Relaxed structures from a DFT study of AlMeCl2 adsorbed on Si(100)-(2×1), with one OH and one H on each dimer, and every OH on the same side of the row

They can include metastable forms and reference structures, such as a clean host or a free molecule. Learned potentials proposed many of the starting structures, and made any amorphous part.

A slab (AlCCl2H27O4Si56), relaxed in r2SCAN+rVV10 with the first 32 atoms held:
91
Lattice="10.8715 0 0 0 10.8715 0 0 0 32" pbc="T T F"
H 0.806 0.806 5.006
H 6.239 0.804 5
H 1.912 1.912 5.006
H 7.35 1.914 5
H 3.524 3.524 5.006
H 8.957 3.522 5
H 4.63 4.63 5.006
H 10.068 4.632 5
H 0.804 6.239 5
H 6.242 6.242 5.006
H 7.348 7.348 5.006
H 1.914 7.35 5
H 3.522 8.957 5
H 8.959 8.959 5.006
H 4.632 10.068 5
H 10.066 10.066 5.006
Si 0 0 5.928
Si 5.436 0 5.928
Si 2.718 2.718 5.928
Si 8.154 2.718 5.928
Si 0 5.436 5.928
Si 5.436 5.436 5.928
Si 2.718 8.154 5.928
Si 8.154 8.154 5.928
Si 4.077 1.359 7.287
Si 9.513 1.359 7.287
Si 1.359 4.077 7.287
Si 6.795 4.077 7.287
Si 4.077 6.795 7.287
Si 9.513 6.795 7.287
Si 1.359 9.513 7.287
Si 6.795 9.513 7.287
Si 8.133 0.026 8.643
Si 5.46 2.711 8.644
Si 10.848 2.737 8.645
Si 8.168 5.404 8.642
Si 2.699 5.463 8.646
Si 0.037 8.137 8.641
Si 5.409 8.174 8.644
Si 2.729 10.842 8.645
Si 1.342 1.344 9.928
Si 4.086 4.096 9.932
Si 6.772 6.772 9.919
Si 9.537 9.529 9.91
Si 6.8 1.374 10.073
Si 9.507 4.07 10.079
Si 1.375 6.809 10.086
Si 4.06 9.499 10.08
Si 2.746 2.687 11.202
Si 8.204 8.105 11.165
Si 10.86 0.003 11.293
Si 5.412 5.459 11.306
Si 5.421 0.01 11.434
Si 0.012 5.433 11.447
Si 8.152 2.718 11.5
Si 2.723 8.153 11.53
Si 1.442 3.981 12.634
Si 6.893 9.424 12.559
Si 4.014 1.421 12.722
Si 9.466 6.854 12.704
Si 9.561 1.301 12.804
Si 6.721 4.147 12.75
Si 1.296 9.594 12.772
Si 4.111 6.727 12.862
Si 7.69 5.932 13.94
Si 6.036 7.678 13.858
Si 10.365 8.643 13.944
Si 8.606 10.294 13.897
Si 2.216 0.536 13.958
Si 0.521 2.263 13.953
Si 4.936 3.201 13.956
Si 3.161 4.843 13.983
H 5.296 2.797 15.346
H 2.597 0.228 15.364
H 8.063 5.628 15.35
H 10.655 8.271 15.36
O 5.879 8.422 15.434
O 7.828 10.429 15.397
O 0.129 2.795 15.47
O 2.444 4.964 15.472
H 6.518 9.167 15.563
H 0.72 3.485 15.804
Cl 2.819 8.22 16.098
H 8.32 10.798 16.137
H 3.001 5.345 16.168
Al 4.8 7.956 16.878
Cl 5.159 5.823 16.969
H 5.277 10.115 18.144
C 5.38 9.048 18.364
H 6.426 8.86 18.623
H 4.79 8.853 19.263

A slab (AlCCl2H27O4Si56), relaxed in r2SCAN+rVV10 with the first 32 atoms held:
91
Lattice="10.8715 0 0 0 10.8715 0 0 0 32" pbc="T T F"
H 0.806 0.806 5.006
H 6.239 0.804 5
H 1.912 1.912 5.006
H 7.35 1.914 5
H 3.524 3.524 5.006
H 8.957 3.522 5
H 4.63 4.63 5.006
H 10.068 4.632 5
H 0.804 6.239 5
H 6.242 6.242 5.006
H 7.348 7.348 5.006
H 1.914 7.35 5
H 3.522 8.957 5
H 8.959 8.959 5.006
H 4.632 10.068 5
H 10.066 10.066 5.006
Si 0 0 5.928
Si 5.436 0 5.928
Si 2.718 2.718 5.928
Si 8.154 2.718 5.928
Si 0 5.436 5.928
Si 5.436 5.436 5.928
Si 2.718 8.154 5.928
Si 8.154 8.154 5.928
Si 4.077 1.359 7.287
Si 9.513 1.359 7.287
Si 1.359 4.077 7.287
Si 6.795 4.077 7.287
Si 4.077 6.795 7.287
Si 9.513 6.795 7.287
Si 1.359 9.513 7.287
Si 6.795 9.513 7.287
Si 8.129 0.02 8.646
Si 5.452 2.684 8.642
Si 10.852 2.744 8.646
Si 8.189 5.418 8.64
Si 2.692 5.456 8.643
Si 0.01 8.127 8.646
Si 5.415 8.181 8.642
Si 2.742 10.864 8.645
Si 1.367 1.376 9.933
Si 4.058 4.054 9.915
Si 6.817 6.81 9.909
Si 9.495 9.501 9.931
Si 6.789 1.35 10.084
Si 9.525 4.085 10.084
Si 1.345 6.785 10.077
Si 4.084 9.529 10.075
Si 5.486 5.389 11.166
Si 0.024 10.845 11.211
Si 2.704 2.735 11.298
Si 8.136 8.16 11.29
Si 2.707 8.164 11.433
Si 5.436 -0.001 11.508
Si 8.164 2.713 11.453
Si 0.004 5.434 11.514
Si 4.177 6.706 12.562
Si 9.594 1.265 12.654
Si 6.742 4.136 12.706
Si 1.3 9.576 12.72
Si 4.005 1.431 12.758
Si 1.399 4.008 12.835
Si 9.445 6.872 12.757
Si 6.842 9.448 12.814
Si 4.966 3.223 13.949
Si 3.304 4.967 13.86
Si 7.65 5.921 13.945
Si 5.883 7.57 13.915
Si 10.375 8.677 13.947
Si 2.218 0.483 13.959
Si 0.453 2.138 13.98
Si 8.676 10.405 13.963
H 2.572 0.076 15.349
H 10.765 8.342 15.346
H 5.355 2.915 15.353
H 7.971 5.544 15.354
O 3.083 5.72 15.413
O 5.086 7.686 15.397
O 8.277 0.045 15.484
O 10.647 2.329 15.481
H 3.74 6.444 15.573
H 10.79 5.353 15.654
H 8.855 0.73 15.844
H 0.414 2.573 16.173
H 5.56 7.977 16.183
C 0.241 5.55 16.683
Cl 2.532 3.038 16.87
Al 2.127 5.175 16.932
H 0.001 6.592 16.907
H 10.486 4.929 17.329
Cl 3.24 6.208 18.417
